Relaxed structures from a DFT study of interstitial O near the interface of amorphous HfO2 on amorphous InGaZn4O7

They can include metastable forms and reference structures, such as a clean host or a free molecule. Learned potentials proposed many of the starting structures, and made any amorphous part.

A periodic cell (Ga11Hf40In11O158Zn44), relaxed in r2SCAN:
264
Lattice="11 0 0 0 11 0 0 0 26.5684" pbc="T T T"
O 4.369 8.605 0.139
O 10.936 7.11 0.545
O 2.936 6.462 0.661
In 1.456 2.501 0.855
O 6.76 8.957 0.918
O 9.707 9.487 0.866
Zn 7.337 7.102 1.118
Zn 0.145 10.773 1.063
O 6.171 5.546 1.334
Zn 5.904 1.782 1.436
O 1.258 4.466 1.475
Zn 2.845 8.354 1.452
O 1.847 9.953 1.502
O 5.162 10.969 1.531
In 7.982 10.497 1.591
O 10.85 1.561 2.032
Zn 4.417 6.018 1.968
Zn 3.316 0.05 2.156
Zn 10.165 7.92 2.173
O 7.797 1.427 2.328
O 2.623 1.854 2.478
Zn 5.529 9.131 2.514
O 5.407 3.23 2.59
O 8.9 4.119 2.681
Zn 6.926 4.363 2.705
Ga 9.294 2.354 2.784
O 8.425 7.254 2.783
O 4.226 7.796 2.878
Zn 1.469 5.172 3.214
O 3.448 5.413 3.608
O 0.117 6.512 3.645
O 7.042 9.946 3.58
Zn 0.985 1.839 3.719
In 3.736 3.21 3.737
O 10.258 9.179 3.902
O 3.995 10.582 4.009
In 9.05 5.71 4.121
Zn 5.794 0.243 4.373
O 1.72 3.524 4.441
O 9.963 1.879 4.523
Zn 8.213 8.691 4.455
O 7.098 4.883 4.628
Ga 3.616 7.039 4.609
O 2.193 8.356 4.574
Zn 10.147 10.941 4.721
Ga 0.405 7.962 4.759
O 5.033 2.062 5.032
O 1.275 0.298 5.09
Ga 2.744 10.032 5.168
Zn 6.371 3.364 5.472
O 8.282 7.201 5.669
O 5.056 7.384 5.706
Zn 1.058 4.697 5.913
O 10.059 4.968 5.861
Zn 9.572 3.076 6.108
Zn 6.535 6.149 6.095
O 8.9 10.391 6.102
O 2.395 6.101 6.253
O 6.019 10.849 6.375
Ga 1.191 1.361 6.635
O 0.099 7.943 6.567
O 7.778 2.427 6.73
Zn 5.376 8.988 6.735
Zn 4.687 1.303 6.767
Ga 7.699 0.508 6.931
O 0.473 3.007 6.924
O 5.359 4.51 6.87
O 3.306 9.496 6.882
In 9.476 6.585 7.324
O 2.862 1.137 7.388
Zn 10.213 9.575 7.367
Zn 3.723 5.312 7.473
Zn 2.004 7.679 7.537
O 0.098 0.319 7.697
O 7.639 5.537 7.967
O 6.359 8.352 8.337
In 6.598 3.665 8.409
O 5.246 2.029 8.497
Ga 2.678 10.472 8.462
O 7.711 0.281 8.745
Zn 0.656 3.898 8.715
O 10.696 5.579 8.727
O 9.412 8.399 8.745
O 3.501 6.916 8.831
O 1.462 9.107 8.821
O 2.619 4.161 8.871
Zn 3.328 2.371 9.193
Ga 0.249 0.942 9.434
Zn 4.648 8.37 9.444
Zn 5.764 0.556 9.619
In 6.75 6.474 9.604
O 4.213 10.267 9.584
O 2.053 0.795 9.817
O 10.681 2.613 9.806
In 7.718 9.356 9.795
O 5.357 4.907 10.005
In 10.959 8.954 10.307
Zn 8.286 1.371 10.423
O 7.387 3.137 10.404
In 3.302 5.527 10.435
O 10.114 10.895 10.376
Ga 10.289 5.926 10.461
O 6.069 8.02 10.848
O 8.439 6.132 10.878
O 4.082 2.11 11.026
O 6.922 0.007 11.095
O 0.552 7.12 11.063
Zn 5.585 3.367 11.336
In 3.353 0.007 11.522
O 8.952 8.876 11.487
Zn 8.418 4.289 11.658
O 10.419 4.565 11.723
Zn 10.775 2.645 11.764
O 1.617 9.813 11.898
O 2.289 4.619 12.056
O 3.738 6.911 12.068
Zn 2.096 7.975 12.142
Zn 9.428 10.636 12.233
O 9.095 1.607 12.301
Zn 2.742 2.693 12.37
Zn 8.322 7.402 12.553
Ga 5.186 7.968 12.572
O 4.734 9.763 12.581
Zn 6.402 10.795 12.949
O 1.024 1.833 12.953
O 5.144 4.019 13.125
Zn 0.548 5.489 13.067
O 6.561 7.022 13.4
O 3.726 0.962 13.458
O 8.181 4.11 13.585
Zn 3.483 5.138 13.6
O 1.43 7.146 13.746
Zn 1.079 10.881 13.676
O 6.551 1.621 13.802
O 10.271 9.967 13.828
Ga 8.28 2.278 13.862
O 9.591 6.671 13.861
Zn 6.471 5.092 13.964
O 7.212 9.556 14.238
Zn 10.794 8.123 14.328
O 2.939 3.229 14.36
O 10.926 4.29 14.627
Zn 4.101 10.287 14.603
Hf 4.803 2.28 14.66
O 4.546 8.227 14.704
O 2.199 9.747 14.881
Hf 1.134 2.716 14.963
O 9.301 1.544 15.21
Hf 8.812 10.236 15.344
Hf 9.301 5.292 15.371
O 3.088 5.78 15.413
Hf 2.594 7.731 15.411
Hf 6.53 7.866 15.514
O 0.997 0.888 15.6
O 7.276 5.903 15.59
O 5.042 3.911 15.928
O 4.802 0.734 16.011
O 8.519 8.303 16.1
O 0.683 7.842 16.157
O 8.273 3.816 16.326
O 7.661 0.243 16.587
O 10.355 9.936 16.554
O 1.816 3.352 16.79
Hf 1.367 10.312 16.873
O 5.397 6.59 17.001
O 5.896 9.13 16.986
Hf 3.367 4.673 17.108
Hf 8.706 2 17.191
O 9.848 6.019 17.167
O 2.932 8.812 17.179
Hf 6.561 4.752 17.309
O 6.599 2.369 17.437
Hf 10.169 8.028 17.494
Hf 5.902 0.175 17.671
O 2 0.737 18.076
O 10.225 3.473 18.12
Hf 4.525 7.998 18.157
O 10.173 0.99 18.253
O 2.972 6.257 18.311
Hf 0.924 2.326 18.489
O 4.876 4.254 18.464
O 7.295 3.016 18.573
O 0.379 9.419 18.637
O 7.661 5.837 18.728
O 8.769 8.707 18.911
O 7.545 0.448 19.037
O 4.793 9.942 18.957
O 2.318 3.81 19.209
Hf 9.524 5.091 19.178
O 5.118 1.51 19.323
O 0.294 6.897 19.323
Hf 9.374 10.639 19.576
O 5.618 7.443 19.825
Hf 4.191 3.232 20.087
Hf 1.843 5.69 20.065
Hf 7.654 7.693 20.268
O 8.639 3.635 20.433
Hf 1.063 8.771 20.38
O 0.674 1.981 20.492
Hf 7.202 1.957 20.544
O 2.731 7.568 20.65
O 2.403 10.311 20.564
Hf 4.355 10.966 20.579
O 10.95 4.68 20.706
O 9.035 1.125 20.921
O 8.975 6.409 20.919
O 5.868 3.46 21.149
O 10.877 10.341 21.054
O 3.337 1.671 21.22
O 3.551 5.014 21.197
O 8.323 9.519 21.287
O 6.148 0.476 21.508
Hf 10.104 2.759 21.533
Hf 4.666 7.353 21.667
Hf 1.599 0.708 21.858
O 4.708 9.412 21.894
O 10.929 7.995 22.072
O 6.709 7.936 22.152
O 1.37 5.935 22.32
Hf 10.193 5.901 22.467
O 7.713 2.476 22.689
O 5.689 5.879 22.683
Hf 6.592 9.963 22.746
Hf 9.863 9.878 22.841
O 10.844 1.156 22.94
O 1.684 3.24 22.941
Hf 6.485 4.077 23.025
O 1.645 9.724 23.011
Hf 2.91 4.668 23.137
O 10.26 3.94 23.183
O 8.242 5.477 23.441
O 3.545 7.29 23.37
Hf 1.518 7.711 23.462
O 8.256 10.876 23.575
O 4.576 3.477 23.661
O 2.355 0.991 23.807
O 8.796 8.276 23.788
Hf 7.087 7.057 24.114
O 5.688 0.576 24.283
Hf 0.511 2.457 24.498
O 10.927 6.718 24.47
O 6.026 8.865 24.517
Hf 7.718 1.493 24.666
O 10.763 9.67 24.724
Hf 4.04 1.873 24.882
Zn 9.114 4.137 24.898
O 2.434 5.668 24.857
O 7.166 3.572 25.004
Hf 1.822 10.422 25.017
O 9.517 2.086 25.088
O 5.578 6.098 25.279
O 2.115 8.4 25.295
Hf 3.889 7.151 25.474
O 2.364 2.914 25.593
Hf 9.831 8.096 25.638
O 10.951 4.108 25.727
O 3.628 0.022 25.808
O 8.176 6.987 25.917
O 0.788 0.872 26.057
Hf 5.534 10.178 26.081
O 7.267 0.382 26.338
Zn 5.889 4.391 26.301
O 5.084 2.602 26.405
Hf 1.07 5.632 26.405

A periodic cell (Ga11Hf40In11O158Zn44), relaxed in r2SCAN:
264
Lattice="11 0 0 0 11 0 0 0 26.5684" pbc="T T T"
O 4.397 8.62 0.129
O 2.962 6.476 0.65
O 10.957 7.127 0.554
In 1.474 2.528 0.851
O 6.775 8.977 0.914
O 9.717 9.505 0.876
Zn 7.341 7.117 1.113
Zn 0.153 10.796 1.055
O 6.176 5.558 1.324
Zn 5.902 1.8 1.434
Zn 2.863 8.371 1.431
O 1.295 4.491 1.475
O 1.868 9.973 1.454
O 5.173 10.984 1.531
In 7.987 10.519 1.587
O 10.856 1.582 2.026
Zn 4.421 6.016 1.967
Zn 3.326 0.063 2.147
Zn 10.162 7.928 2.179
O 7.796 1.446 2.321
O 2.624 1.861 2.478
Zn 5.537 9.144 2.5
O 5.395 3.248 2.588
O 8.896 4.129 2.68
Zn 6.921 4.37 2.702
Ga 9.296 2.365 2.78
O 8.421 7.259 2.786
O 4.235 7.807 2.867
Zn 1.464 5.178 3.226
O 3.447 5.424 3.611
O 7.046 9.956 3.58
Zn 0.982 1.839 3.718
In 3.73 3.217 3.743
O 0.105 6.506 3.653
O 10.256 9.175 3.91
O 3.982 10.579 4.004
In 9.037 5.712 4.126
Zn 5.783 0.236 4.373
O 1.712 3.526 4.443
O 9.953 1.876 4.518
Zn 8.203 8.688 4.456
O 7.086 4.876 4.631
Ga 3.624 7.055 4.589
O 2.186 8.349 4.569
Zn 10.132 10.939 4.722
Ga 0.398 7.953 4.767
O 5.022 2.055 5.031
O 1.264 0.295 5.088
Ga 2.732 10.029 5.163
Zn 6.361 3.355 5.476
O 8.265 7.196 5.674
O 5.046 7.378 5.708
Zn 1.034 4.683 5.922
O 10.037 4.955 5.865
Zn 9.55 3.063 6.108
Zn 6.518 6.136 6.103
O 8.888 10.387 6.107
O 2.363 6.082 6.274
O 6.003 10.839 6.377
Ga 1.172 1.345 6.641
O 0.079 7.928 6.571
O 7.76 2.413 6.736
Zn 5.36 8.98 6.742
Zn 4.664 1.291 6.762
Ga 7.681 0.495 6.94
O 0.448 2.988 6.926
O 5.34 4.492 6.878
O 3.293 9.491 6.875
In 9.455 6.568 7.328
O 2.842 1.126 7.397
Zn 10.191 9.555 7.37
Zn 3.697 5.285 7.473
Zn 1.973 7.64 7.55
O 0.096 0.288 7.705
O 7.616 5.516 7.97
O 6.34 8.332 8.343
In 6.572 3.639 8.42
O 5.223 2.003 8.498
Ga 2.65 10.446 8.452
Zn 0.631 3.873 8.722
O 10.675 5.558 8.73
O 7.693 0.259 8.753
O 3.483 6.881 8.838
O 9.396 8.378 8.751
O 1.45 9.072 8.827
O 2.595 4.13 8.879
Zn 3.309 2.343 9.203
Ga 0.222 0.913 9.444
Zn 4.624 8.338 9.442
Zn 5.736 0.529 9.617
In 6.723 6.443 9.609
O 4.187 10.233 9.578
O 2.029 0.756 9.824
O 10.655 2.585 9.806
In 7.7 9.328 9.797
O 5.334 4.873 10.027
In 10.948 8.928 10.318
Zn 8.244 1.332 10.448
O 7.35 3.1 10.412
In 3.277 5.493 10.442
O 10.095 10.866 10.396
Ga 10.26 5.898 10.464
O 8.411 6.103 10.88
O 6.031 7.976 10.852
O 4.057 2.073 11.037
O 0.52 7.087 11.077
O 6.878 10.957 11.093
Zn 5.552 3.337 11.37
O 8.929 8.851 11.497
In 3.313 10.939 11.497
Zn 8.387 4.251 11.651
O 10.384 4.53 11.716
Zn 10.712 2.604 11.769
O 1.569 9.754 11.903
O 2.259 4.573 12.058
O 3.693 6.861 12.082
Zn 2.045 7.916 12.194
O 9.042 1.567 12.32
Zn 2.678 2.646 12.349
Zn 9.405 10.603 12.261
Zn 8.304 7.374 12.554
Ga 5.156 7.898 12.573
O 4.701 9.697 12.59
O 0.975 1.791 12.937
Zn 6.388 10.731 12.95
Zn 0.529 5.422 13.063
O 5.108 3.971 13.175
O 3.613 0.872 13.421
O 6.553 6.995 13.406
O 8.145 4.066 13.573
Zn 3.442 5.068 13.618
Zn 1.048 10.824 13.672
O 6.506 1.572 13.792
O 1.378 7.062 13.788
Ga 8.239 2.236 13.911
O 9.535 6.64 13.888
O 10.196 9.941 13.889
Zn 6.458 5.062 13.955
O 7.191 9.557 14.28
O 2.901 3.164 14.376
Zn 10.741 8.089 14.356
Hf 4.692 2.08 14.612
O 10.884 4.233 14.593
Zn 4.045 10.103 14.55
O 4.51 8.099 14.712
O 2.141 9.619 14.845
Hf 1.073 2.649 14.961
O 9.336 1.529 15.22
Hf 9.252 5.213 15.336
Hf 8.755 10.312 15.394
O 3.07 5.684 15.454
Hf 2.557 7.64 15.451
Hf 6.518 7.833 15.53
O 1.019 0.796 15.551
O 7.24 5.872 15.608
O 4.726 0.405 15.869
O 5.174 3.984 15.991
O 8.469 8.331 16.136
O 0.636 7.872 16.183
O 8.17 3.737 16.271
O 7.483 0.495 16.485
O 4.569 2.759 16.59
O 10.267 9.96 16.632
O 1.679 3.337 16.782
Hf 1.329 10.247 16.854
O 5.433 6.627 17.042
O 5.901 9.114 17.021
O 9.774 5.986 17.113
Hf 3.324 4.577 17.152
O 2.917 8.772 17.173
Hf 8.671 2.052 17.311
Hf 6.663 4.836 17.486
Hf 10.103 7.991 17.494
Hf 5.796 0.096 17.586
O 1.96 0.69 18.048
O 10.204 3.493 18.165
Hf 4.491 7.963 18.192
O 10.192 1.009 18.258
O 2.939 6.227 18.292
O 7.279 3.013 18.44
Hf 0.905 2.292 18.489
O 4.922 4.387 18.521
O 0.384 9.344 18.652
O 7.728 5.946 18.813
O 7.572 0.455 18.921
O 8.76 8.717 18.928
O 4.738 9.921 18.952
O 5.099 1.522 19.192
O 2.353 3.8 19.151
Hf 9.611 5.137 19.223
O 0.215 6.762 19.253
Hf 9.368 10.642 19.572
O 5.635 7.456 19.842
Hf 4.221 3.255 20.061
Hf 1.849 5.686 20.057
Hf 7.679 7.704 20.297
Hf 7.242 2.055 20.372
Hf 1.108 8.838 20.406
Hf 4.387 0.015 20.548
O 0.68 2.01 20.505
O 8.658 3.724 20.507
O 2.752 7.578 20.599
O 2.42 10.355 20.579
O 9.027 1.183 20.843
O 10.995 4.67 20.75
O 9.011 6.45 20.983
O 5.891 3.458 21.126
O 10.893 10.385 21.054
O 3.371 1.703 21.2
O 3.537 4.982 21.187
O 8.359 9.566 21.289
O 6.202 0.527 21.4
Hf 10.089 2.781 21.563
Hf 4.7 7.414 21.678
Hf 1.618 0.762 21.867
O 4.724 9.477 21.887
O 10.978 8.015 22.062
O 6.724 8.011 22.163
O 1.404 5.959 22.327
Hf 10.219 5.918 22.507
O 5.741 5.913 22.635
O 7.78 2.513 22.695
Hf 6.61 10.059 22.713
Hf 9.902 9.893 22.85
O 1.701 3.225 22.927
O 10.851 1.167 22.953
Hf 6.534 4.094 22.999
O 1.653 9.744 23.016
Hf 2.919 4.66 23.128
O 10.294 3.958 23.222
O 3.575 7.333 23.368
O 8.269 5.495 23.468
Hf 1.545 7.727 23.472
O 4.611 3.506 23.645
O 8.293 10.894 23.578
O 2.381 1.005 23.81
O 8.857 8.271 23.776
Hf 7.117 7.1 24.098
O 5.722 0.61 24.231
Hf 0.524 2.475 24.507
O 10.96 6.732 24.485
O 6.067 8.91 24.505
Hf 7.748 1.523 24.655
O 10.787 9.694 24.745
O 2.457 5.691 24.843
Hf 4.068 1.9 24.865
Zn 9.131 4.156 24.921
O 7.181 3.592 24.998
Hf 1.85 10.44 25.026
O 9.54 2.106 25.116
O 5.609 6.123 25.252
O 2.141 8.418 25.302
Hf 3.917 7.164 25.466
O 2.389 2.94 25.581
Hf 9.855 8.118 25.649
O 3.67 0.044 25.788
O 10.977 4.122 25.751
O 8.19 7.03 25.917
O 0.817 0.898 26.06
Hf 5.563 10.193 26.065
O 7.277 0.403 26.326
Zn 5.908 4.413 26.281
O 5.102 2.619 26.396
Hf 1.098 5.656 26.403

A periodic cell (Ga11Hf40In11O158Zn44, charge +1, net moment 1 μB), relaxed in r2SCAN:
264
Lattice="11 0 0 0 11 0 0 0 26.5684" pbc="T T T"
O 4.386 8.629 0.129
O 10.956 7.144 0.566
O 2.945 6.49 0.656
In 1.525 2.538 0.828
O 6.765 8.986 0.926
O 9.715 9.523 0.894
Zn 0.151 10.819 1.05
Zn 7.34 7.131 1.129
O 6.177 5.569 1.325
Zn 5.908 1.814 1.438
O 1.864 9.986 1.44
O 1.314 4.491 1.454
Zn 2.858 8.382 1.452
O 5.188 10.996 1.544
In 7.982 10.529 1.598
O 10.879 1.605 2.004
Zn 4.423 6.024 1.967
Zn 3.333 0.065 2.132
Zn 10.163 7.947 2.189
O 7.807 1.461 2.315
O 2.648 1.869 2.458
Zn 5.54 9.151 2.529
O 5.414 3.257 2.596
O 8.911 4.141 2.664
Zn 6.938 4.38 2.696
Ga 9.314 2.377 2.759
O 8.424 7.269 2.793
O 4.237 7.808 2.866
Zn 1.47 5.173 3.21
O 3.452 5.422 3.603
O 0.115 6.499 3.646
O 7.056 9.964 3.589
Zn 0.996 1.841 3.695
In 3.743 3.223 3.739
O 10.272 9.17 3.91
O 3.997 10.571 3.988
In 9.051 5.715 4.118
Zn 5.789 0.251 4.365
O 1.723 3.523 4.428
O 9.965 1.875 4.499
Zn 8.215 8.694 4.467
O 7.103 4.875 4.628
Ga 3.628 7.044 4.591
O 2.195 8.342 4.558
Zn 10.151 10.941 4.701
Ga 0.411 7.944 4.761
O 5.028 2.056 5.028
O 1.282 0.297 5.066
Ga 2.743 10.023 5.144
Zn 6.374 3.353 5.462
O 8.278 7.193 5.677
O 5.058 7.368 5.701
Zn 1.045 4.676 5.906
O 10.052 4.949 5.855
Zn 9.562 3.058 6.088
Zn 6.534 6.13 6.094
O 8.91 10.38 6.088
O 2.382 6.071 6.259
O 6.014 10.839 6.372
Ga 1.19 1.339 6.622
O 0.099 7.914 6.566
O 7.771 2.408 6.723
Zn 5.381 8.978 6.714
Zn 4.675 1.294 6.758
Ga 7.701 0.491 6.911
O 0.459 2.976 6.91
O 5.358 4.478 6.881
O 3.304 9.483 6.856
In 9.474 6.55 7.317
Zn 10.206 9.542 7.348
O 2.856 1.121 7.391
Zn 3.71 5.263 7.458
Zn 1.991 7.627 7.533
O 0.143 0.255 7.694
O 7.638 5.49 7.967
O 6.367 8.321 8.319
In 6.593 3.615 8.412
Ga 2.658 10.434 8.425
O 5.231 1.989 8.509
O 7.726 0.249 8.723
Zn 0.651 3.858 8.701
O 10.697 5.545 8.72
O 9.427 8.36 8.738
O 3.507 6.862 8.824
O 1.49 9.041 8.833
O 2.613 4.112 8.872
Zn 3.328 2.325 9.204
Ga 0.242 0.892 9.429
Zn 4.646 8.326 9.398
Zn 5.771 0.473 9.548
O 4.203 10.217 9.55
In 6.73 6.419 9.587
O 2.05 0.738 9.821
O 10.676 2.566 9.783
In 7.739 9.303 9.762
O 5.344 4.855 10.052
In 10.975 8.902 10.303
Zn 8.241 1.306 10.43
O 7.348 3.077 10.417
In 3.288 5.486 10.424
Ga 10.265 5.873 10.449
O 10.123 10.841 10.382
O 6.035 7.946 10.823
O 8.417 6.09 10.869
O 6.893 10.904 11.038
O 4.032 2.081 11.079
O 0.517 7.059 11.091
Zn 5.548 3.324 11.376
O 8.945 8.839 11.486
In 3.327 10.891 11.46
Zn 8.376 4.242 11.641
Zn 10.681 2.583 11.74
O 10.369 4.507 11.707
O 1.583 9.716 11.894
O 2.232 4.596 12.028
O 3.71 6.816 12.116
Zn 2.566 2.665 12.248
Zn 2.059 7.881 12.182
O 9.043 1.53 12.294
Zn 9.455 10.577 12.25
Zn 8.327 7.359 12.529
Ga 5.178 7.869 12.528
O 4.727 9.661 12.574
O 0.936 1.766 12.921
Zn 6.443 10.642 12.884
Zn 0.508 5.429 13.038
O 5.107 3.957 13.234
O 3.552 0.757 13.405
O 6.571 6.998 13.399
O 6.498 1.513 13.639
O 8.14 4.043 13.572
Zn 3.405 5.058 13.616
Zn 1.087 10.809 13.658
O 1.407 7.039 13.794
Ga 8.222 2.203 13.863
Zn 6.48 5.072 13.942
O 9.558 6.642 13.868
O 10.223 9.933 13.899
O 2.856 3.12 14.248
O 7.219 9.555 14.292
Hf 4.679 2.009 14.424
Zn 10.764 8.081 14.362
O 10.902 4.242 14.595
Zn 4.085 10.107 14.572
O 4.54 8.122 14.742
O 2.174 9.624 14.848
Hf 1.057 2.63 14.945
O 9.324 1.551 15.201
Hf 9.28 5.228 15.331
Hf 2.586 7.652 15.423
Hf 8.795 10.308 15.409
O 1.018 0.784 15.55
O 3.125 5.672 15.511
Hf 6.553 7.854 15.512
O 7.25 5.881 15.601
O 4.761 0.575 15.898
O 5.708 3.461 15.975
O 8.493 8.334 16.147
O 4.392 3.248 16.154
O 0.667 7.862 16.183
O 8.221 3.792 16.308
O 7.519 0.49 16.501
O 10.296 9.955 16.661
O 1.685 3.314 16.777
Hf 1.353 10.239 16.863
O 5.911 9.138 17.001
O 9.782 5.997 17.106
O 5.452 6.616 17.056
O 2.957 8.784 17.149
Hf 8.675 2.084 17.298
Hf 3.131 4.717 17.316
Hf 6.692 4.892 17.488
Hf 10.146 7.983 17.522
Hf 5.83 0.109 17.607
O 1.946 0.692 18.064
O 10.202 3.505 18.177
Hf 4.524 8 18.179
O 10.164 1.015 18.266
O 7.261 3.023 18.429
O 4.843 4.322 18.372
O 2.932 6.356 18.437
Hf 0.869 2.282 18.505
O 0.474 9.289 18.653
O 7.726 5.958 18.819
O 7.523 0.452 18.948
O 8.788 8.718 18.946
O 4.747 9.94 18.961
O 5.074 1.553 19.154
O 2.272 3.883 19.171
Hf 9.607 5.152 19.235
O 0.168 6.708 19.239
Hf 9.321 10.659 19.599
O 5.614 7.471 19.858
Hf 4.197 3.286 20.058
Hf 1.765 5.714 20.201
Hf 7.669 7.738 20.324
Hf 7.219 2.084 20.371
Hf 4.375 0.056 20.546
O 0.629 2.041 20.509
O 8.633 3.739 20.5
Hf 1.113 8.918 20.467
O 2.413 10.426 20.627
O 8.993 1.21 20.848
O 10.943 4.695 20.806
O 2.662 7.593 20.801
O 8.965 6.462 21.011
O 5.87 3.508 21.094
O 10.848 10.417 21.055
O 3.356 1.772 21.156
O 3.49 4.941 21.239
O 8.32 9.594 21.287
O 6.167 0.584 21.415
Hf 10.041 2.809 21.594
Hf 4.691 7.441 21.711
Hf 1.6 0.848 21.897
O 4.721 9.51 21.875
O 10.967 7.989 22.049
O 6.711 8.038 22.186
O 1.377 5.897 22.385
O 5.739 5.933 22.635
Hf 10.155 5.958 22.567
O 7.772 2.55 22.688
Hf 6.601 10.089 22.712
O 1.629 3.116 22.878
Hf 9.927 9.903 22.89
O 10.824 1.167 22.989
Hf 6.506 4.114 23.004
O 1.521 9.747 23.006
Hf 2.85 4.559 23.17
O 10.256 3.974 23.259
O 3.604 7.397 23.411
Hf 1.568 7.712 23.445
O 8.245 5.511 23.501
O 4.592 3.492 23.628
O 8.293 10.911 23.575
O 2.483 0.933 23.77
O 8.884 8.262 23.769
Hf 7.105 7.133 24.123
O 5.716 0.633 24.237
Hf 0.446 2.498 24.541
O 10.97 6.762 24.497
O 6.092 8.952 24.513
Hf 7.725 1.526 24.663
O 2.451 5.696 24.833
O 10.748 9.755 24.804
Hf 4.079 1.88 24.871
O 7.145 3.596 24.998
Zn 9.085 4.183 24.963
Hf 1.841 10.445 25.018
O 9.502 2.124 25.167
O 5.606 6.14 25.259
O 2.121 8.431 25.283
O 2.361 2.973 25.492
Hf 3.905 7.166 25.482
Hf 9.86 8.141 25.671
O 3.658 0.058 25.827
O 10.94 4.156 25.762
O 8.187 7.063 25.928
O 0.83 0.931 26.044
Hf 5.555 10.198 26.092
O 7.269 0.415 26.329
Zn 5.889 4.424 26.296
O 5.064 2.64 26.416
Hf 1.089 5.677 26.402
